Relaxed point defects in CuAlSTe (I212121)

Each is one defect in a periodic cell, named by the atoms that it adds and removes. Nearby atoms may have rearranged, and its site needn't be the most stable one. Unless it was free, the lattice is the bulk crystal's, which may come from another functional.

Al in place of one Te atom (Al13Cu12S12Te11, charge +3), loosely relaxed in r2SCAN+rVV10:
48
Lattice="8.4929 2.8279 5.5804 8.4929 -2.8279 -5.5804 0 11.3117 0" pbc="T T T"
Al 8.781 -0.374 -4.371
Cu 8.6 6.886 -3.786
Cu 8.296 1.893 -3.532
S 12.699 0.017 -2.756
S 6.99 5.615 -2.772
S 6.943 -0.041 -2.7
S 10.115 2.854 -2.707
S 4.245 8.399 -2.744
S 10.028 8.39 -2.725
Cu 14.04 4.242 -1.663
Cu 8.558 4.26 -1.729
Cu 8.492 9.8 -1.718
Cu 2.805 9.887 -1.673
Al 11.368 1.369 -1.475
Al 5.548 1.53 -1.488
Al 5.596 6.965 -1.519
Al 11.451 7.07 -1.502
Te 13.008 8.615 -0.09
Te 4.065 0.064 -0.003
Te 7.2 2.86 -0.035
Te 4.204 5.383 0.041
Te 15.639 5.423 -0.047
Te 9.947 5.599 -0.001
Te 1.444 8.521 0.004
Te 6.964 8.579 -0.031
Te 9.987 11.053 -0.041
Te 12.719 2.9 0.066
Te 15.886 0.188 0.228
Al 8.589 1.236 1.471
Al 14.236 7.008 1.524
Al 2.91 7.064 1.548
Al 8.453 7.087 1.46
Al 14.003 1.362 1.642
Cu 11.444 9.688 1.645
Cu 5.6 10.02 1.602
Al 2.702 1.529 1.664
Cu 5.815 4.148 1.68
Cu 11.231 4.187 1.687
S 9.747 2.76 2.745
S 12.784 5.654 2.704
S 9.788 8.461 2.73
S 7.087 5.774 2.793
S 4.22 8.51 2.759
S 7.172 11.303 2.783
Al 7.752 3.682 3.263
Cu 11.552 7.369 3.53
Cu 5.971 12.983 3.875
Al 8.531 9.874 4.023

Al in place of one Te atom (Al13Cu12S12Te11, charge -1), loosely relaxed in r2SCAN+rVV10:
48
Lattice="8.4929 2.8279 5.5804 8.4929 -2.8279 -5.5804 0 11.3117 0" pbc="T T T"
Cu 8.468 7.031 -3.922
Al 10.812 -1.018 -3.706
Cu 9.089 0.752 -3.731
S 6.868 0.003 -2.75
S 10.033 2.814 -2.789
S 7.017 5.616 -2.782
S 12.677 5.655 -2.803
S 4.279 8.489 -2.794
S 12.657 0.008 -2.709
S 9.932 8.369 -2.71
Cu 2.89 4.396 -1.77
Cu 8.612 10.079 -1.756
Cu 8.517 4.198 -1.657
Cu 14.237 4.306 -1.661
Cu 14.193 9.911 -1.658
Cu 2.835 9.965 -1.662
Al 5.7 7.123 -1.592
Al 5.51 1.41 -1.517
Al 11.391 1.474 -1.515
Al 11.33 7.019 -1.525
Al 1.61 3.078 -0.341
Te 4.31 5.628 -0.052
Te 7.026 8.741 -0.056
Te 7.069 2.83 -0.017
Te 12.76 2.999 0.027
Te 9.85 5.582 0.036
Te 12.879 8.436 -0.016
Te 1.411 8.546 -0.029
Te 10.006 11.236 0.03
Te 15.571 11.257 0.014
Te 3.854 0.255 0.092
Te 15.86 5.328 0.095
Al 14.313 6.922 1.544
Al 2.857 7.059 1.53
Al 8.351 7.111 1.503
Cu 5.441 10.051 1.549
Al 8.467 1.345 1.568
Al 14.114 1.403 1.555
Cu 5.61 4.17 1.628
Cu 11.447 9.762 1.64
Cu 11.252 4.217 1.709
S 7.048 5.649 2.698
S 12.812 5.692 2.74
S 9.778 8.499 2.673
S 9.751 2.774 2.771
S 7.106 11.245 2.784
Al 8.534 4.359 4.042
Al 8.49 9.833 4.019

Al in place of one Te atom (Al13Cu12S12Te11, charge -3), loosely relaxed in r2SCAN+rVV10:
48
Lattice="8.4929 2.8279 5.5804 8.4929 -2.8279 -5.5804 0 11.3117 0" pbc="T T T"
Cu 8.481 7.13 -3.868
Cu 8.468 1.443 -3.791
S 4.324 2.81 -2.767
S 6.949 5.651 -2.836
S 10.06 8.471 -2.773
S 6.985 -0.025 -2.678
S 12.769 -0.037 -2.667
S 10.104 2.803 -2.733
S 4.383 8.442 -2.747
Cu 8.335 4.028 -1.853
Al 11.426 7.063 -1.664
Cu 14.086 4.111 -1.584
Cu 8.438 9.726 -1.606
Cu 2.875 9.825 -1.61
Al 5.613 1.376 -1.532
Al 11.421 1.382 -1.497
Al 5.61 6.951 -1.476
Cu 14.371 10.038 -1.473
Te 9.857 5.547 -0.41
Te 3.984 5.375 -0.125
Te 15.862 0.232 0.028
Te 7.037 2.887 0.033
Te 15.54 5.557 0.026
Te 12.765 8.594 -0.01
Te 9.858 11.198 -0.034
Te 7.152 8.308 0.096
Te 1.397 8.543 0.079
Te 4.272 11.195 0.083
Te 12.64 2.921 0.188
Al 1.192 2.955 0.331
Al 2.786 1.531 1.539
Al 8.492 1.385 1.576
Al 14.203 1.417 1.588
Cu 5.514 4.277 1.63
Al 2.889 7.015 1.561
Al 14.11 7.039 1.56
Cu 5.806 9.842 1.608
Al 8.788 6.692 1.725
Cu 11.341 9.976 1.676
Cu 10.623 4.778 1.9
S 4.278 8.43 2.737
S 9.852 2.685 2.8
S 6.999 5.606 2.75
S 9.804 8.607 2.762
S 7.139 11.325 2.839
Cu 10.453 6.473 3.624
Al 8.905 4.655 3.728
Al 8.475 9.897 4.049

Al in place of one Te atom (Al13Cu12S12Te11, charge +2, atomic moments summing to 0.5 μB), loosely relaxed in r2SCAN+rVV10:
48
Lattice="8.4929 2.8279 5.5804 8.4929 -2.8279 -5.5804 0 11.3117 0" pbc="T T T"
Al 8.836 -0.321 -4.463
Cu 8.603 6.886 -3.738
Cu 8.265 1.868 -3.547
S 12.704 0.01 -2.764
S 6.981 5.613 -2.758
S 6.92 -0.022 -2.682
S 10.101 2.835 -2.728
S 4.244 8.412 -2.742
S 10.042 8.379 -2.688
Cu 8.559 4.249 -1.734
Cu 14.061 4.218 -1.674
Cu 8.49 9.815 -1.712
Cu 2.802 9.898 -1.664
Al 11.365 1.354 -1.502
Al 5.556 1.51 -1.499
Al 5.587 6.972 -1.521
Al 11.471 7.073 -1.486
Te 7.187 2.869 -0.054
Te 13.016 8.653 -0.096
Te 4.069 0.068 0.01
Te 4.187 5.403 0.034
Te 15.609 5.46 -0.044
Te 9.96 5.59 -0.001
Te 1.423 8.526 0.01
Te 6.977 8.558 -0.029
Te 9.965 11.084 -0.035
Te 12.725 2.877 0.053
Te 15.952 0.224 0.307
Al 8.565 1.27 1.492
Al 14.217 7.033 1.524
Al 2.888 7.066 1.549
Al 8.459 7.062 1.474
Cu 11.432 9.714 1.629
Cu 5.589 9.986 1.596
Al 14.029 1.368 1.65
Al 2.692 1.531 1.683
Cu 5.805 4.166 1.664
Cu 11.244 4.171 1.685
S 12.782 5.654 2.703
S 9.795 8.459 2.721
S 9.748 2.769 2.759
S 7.126 5.758 2.809
S 4.216 8.491 2.767
S 7.182 11.257 2.765
Al 7.671 3.591 3.266
Cu 11.548 7.361 3.529
Cu 6.028 13.016 3.826
Al 8.534 9.866 4.017

Al in place of one Te atom (Al13Cu12S12Te11, charge -2, atomic moments summing to 0.4 μB), loosely relaxed in r2SCAN+rVV10:
48
Lattice="8.4929 2.8279 5.5804 8.4929 -2.8279 -5.5804 0 11.3117 0" pbc="T T T"
Cu 8.508 7.094 -3.876
Cu 8.39 1.545 -3.754
S 4.451 2.747 -2.801
S 10.094 2.767 -2.778
S 7.009 5.628 -2.831
S 4.4 8.435 -2.77
S 7.053 -0.079 -2.696
S 12.762 -0.059 -2.681
S 10.067 8.395 -2.722
Cu 8.441 4.07 -1.815
Cu 2.881 9.844 -1.663
Cu 14.07 4.089 -1.63
Al 11.449 6.999 -1.609
Cu 8.465 9.686 -1.585
Al 5.698 1.348 -1.54
Al 11.428 1.359 -1.494
Al 5.606 6.911 -1.516
Cu 14.366 10.034 -1.488
Te 3.94 5.312 -0.203
Te 9.943 5.478 -0.241
Te 15.898 0.206 0.014
Te 7.079 2.89 0.013
Te 15.542 5.546 -0.04
Te 1.416 8.547 0.034
Te 12.795 8.575 -0.001
Te 4.243 11.231 0.041
Te 9.872 11.188 -0.027
Te 7.103 8.299 0.073
Te 12.662 2.898 0.158
Al 1.123 2.903 0.428
Al 2.885 6.984 1.496
Al 8.528 1.419 1.581
Al 14.22 1.396 1.555
Al 2.77 1.47 1.619
Cu 5.479 4.232 1.565
Al 14.169 7.022 1.55
Cu 5.759 9.863 1.59
Al 8.711 6.763 1.697
Cu 11.37 9.967 1.657
Cu 10.73 5.038 2.18
S 6.962 5.585 2.686
S 4.26 8.398 2.707
S 9.738 8.665 2.707
S 9.869 2.759 2.795
S 7.119 11.363 2.803
Al 8.82 4.674 3.727
Cu 10.127 6.7 3.848
Al 8.443 9.952 4.021

Al in place of one Cu atom (Al13Cu11S12Te12, charge +2), loosely relaxed in r2SCAN+rVV10:
48
Lattice="8.4929 2.8279 5.5804 8.4929 -2.8279 -5.5804 0 11.3117 0" pbc="T T T"
Cu 8.525 1.38 -3.904
Cu 8.456 7.038 -3.905
S 7.02 -0.061 -2.78
S 12.686 0.003 -2.805
S 4.314 2.808 -2.79
S 9.983 2.834 -2.803
S 6.981 5.641 -2.801
S 12.649 5.672 -2.795
S 4.276 8.487 -2.801
S 9.936 8.54 -2.785
Cu 2.859 4.277 -1.695
Cu 8.502 4.258 -1.705
Cu 14.158 4.266 -1.691
Cu 2.803 9.913 -1.69
Cu 14.176 9.9 -1.705
Al 11.379 1.464 -1.629
Al 5.591 7.019 -1.632
Al 8.49 9.906 -1.558
Al 5.625 1.438 -1.507
Al 11.337 7.049 -1.511
Te 1.424 2.927 -0.037
Te 7.097 2.917 -0.023
Te 12.737 2.929 0
Te 15.571 5.544 0.022
Te 4.259 5.574 0.015
Te 9.903 5.555 -0.002
Te 7.016 8.511 0.011
Te 1.414 8.585 0.009
Te 12.766 8.569 -0.021
Te 4.23 11.201 0.002
Te 15.58 11.213 -0.015
Te 9.967 11.281 0.021
Al 14.105 1.348 1.491
Al 2.863 1.476 1.501
Al 14.147 7.042 1.549
Al 2.824 7.081 1.542
Al 8.422 1.432 1.598
Al 8.553 7.043 1.595
Cu 5.698 4.237 1.672
Cu 11.315 4.222 1.696
Cu 11.355 9.825 1.683
Cu 5.644 9.921 1.705
S 9.806 2.819 2.781
S 7.153 5.675 2.785
S 9.828 8.504 2.796
S 7.15 11.278 2.796
Al 8.484 4.249 4.013
Al 8.489 9.889 4.067

One Cu vacancy (Al32Cu31S32Te32, charge -1), relaxed in r2SCAN+rVV10:
127
Lattice="0 -11.3117 -11.1607 0 11.3117 -11.1607 11.3239 0 -11.1607" pbc="T T T"
Te 10.05 0.165 -28.032
Al 5.672 -1.412 -26.358
Al 11.292 -1.379 -26.405
Cu 8.492 -4.239 -26.25
Cu 8.566 1.354 -26.302
S 9.986 -2.819 -25.145
S 7.02 0.008 -25.149
S 9.988 2.83 -25.136
Cu 8.503 -1.403 -24.015
Cu 8.505 4.244 -23.998
Al 11.315 -4.23 -23.9
Al 5.676 1.408 -23.901
Al 11.322 1.415 -23.911
Te 7.085 -2.752 -22.356
Te 9.91 -5.725 -22.337
Te 4.262 -0.076 -22.343
Te 9.911 -0.069 -22.335
Te 7.082 2.9 -22.335
Te 9.908 5.59 -22.326
Al 2.838 -4.244 -20.785
Al 8.485 -4.239 -20.785
Al 8.494 1.412 -20.775
Al 8.48 -9.84 -20.731
Cu 5.654 -7.066 -20.671
Cu 5.674 -1.423 -20.673
Cu 11.322 -1.417 -20.66
Al 2.841 1.357 -20.73
Al 8.505 7.083 -20.75
Cu 11.293 -7.076 -20.629
Cu 0.037 -1.411 -20.625
Cu 5.664 4.226 -20.643
S 7.114 -5.619 -19.557
S 4.21 -2.864 -19.558
S 9.745 -8.406 -19.521
S 9.824 -2.828 -19.546
S 1.577 -0.076 -19.517
S 7.154 -0.003 -19.545
S 4.172 2.817 -19.532
S 9.833 2.828 -19.541
S 7.156 5.655 -19.538
S 9.839 8.495 -19.523
Cu 11.305 -4.25 -18.408
Cu 5.664 -4.239 -18.4
Cu 5.661 1.406 -18.406
Cu 5.659 7.074 -18.409
Al 8.441 -7.034 -18.322
Al 2.885 -1.448 -18.322
Al 8.489 -1.416 -18.309
Al 2.784 4.187 -18.276
Al 8.495 4.243 -18.304
Al 8.533 9.955 -18.275
Te 1.275 2.663 -16.869
Te 9.908 0.072 -16.751
Te 4.232 5.714 -16.769
Te 9.924 5.727 -16.752
Te 7.089 8.426 -16.767
Te 7.078 -8.552 -16.735
Te 4.248 -5.587 -16.74
Te 9.891 -5.585 -16.743
Te 1.435 -2.897 -16.741
Te 7.078 -2.895 -16.736
Te 4.248 0.069 -16.736
Te 7.078 2.753 -16.746
Al 0.003 -7.073 -15.179
Al 5.662 -7.075 -15.179
Al 5.661 -1.407 -15.179
Al 11.319 -1.409 -15.178
Al 0.03 4.208 -15.245
Al 5.649 4.241 -15.198
Cu 2.831 -9.901 -15.068
Cu 2.829 -4.247 -15.063
Cu 8.5 -4.242 -15.062
Cu 8.496 1.411 -15.068
Cu 2.761 1.47 -15.143
Cu 2.832 7.063 -15.087
S 1.333 0.001 -13.976
S 4.301 2.821 -13.988
S 1.335 5.647 -13.984
S 6.996 5.655 -13.975
S 4.323 8.487 -13.974
S 4.317 -8.483 -13.946
S 1.342 -5.665 -13.943
S 6.999 -5.653 -13.949
S 4.321 -2.827 -13.948
S 9.981 -2.816 -13.941
S 7.005 0.001 -13.946
S 9.988 2.824 -13.95
Cu 2.822 4.239 -12.853
Cu 2.82 -7.085 -12.797
Cu 2.819 -1.405 -12.838
Cu 8.507 -1.388 -12.795
Cu 8.489 4.25 -12.836
Cu 2.835 9.9 -12.835
Al 5.66 -4.24 -12.716
Al 5.646 1.422 -12.74
Al 11.322 1.415 -12.694
Al 0.007 7.059 -12.739
Al 5.66 7.071 -12.743
Te 4.247 -5.728 -11.152
Te 1.416 -2.759 -11.17
Te 7.078 -2.753 -11.155
Te 4.243 -0.071 -11.172
Te 1.412 2.898 -11.177
Te 7.064 2.905 -11.187
Te 4.241 5.58 -11.191
Te 1.415 8.555 -11.178
Te 1.421 -8.432 -11.119
Te 9.906 -0.052 -11.114
Al 2.815 -4.252 -9.592
Al 2.827 1.417 -9.614
Cu 5.661 -1.404 -9.484
Cu 0.003 4.241 -9.498
S 1.481 -5.662 -8.363
S 4.162 -2.824 -8.378
S 1.486 0.003 -8.38
S 7.148 0.013 -8.372
S 4.167 2.832 -8.384
S 1.498 5.658 -8.385
Cu 0 1.419 -7.251
Cu 5.662 1.431 -7.245
Cu 0.021 7.09 -7.25
Al 2.824 -1.412 -7.143
Al 2.832 4.246 -7.148
Te 1.401 -2.897 -5.587
Te 4.245 0.074 -5.589
Te 1.416 2.756 -5.587
S 1.333 0.007 -2.789
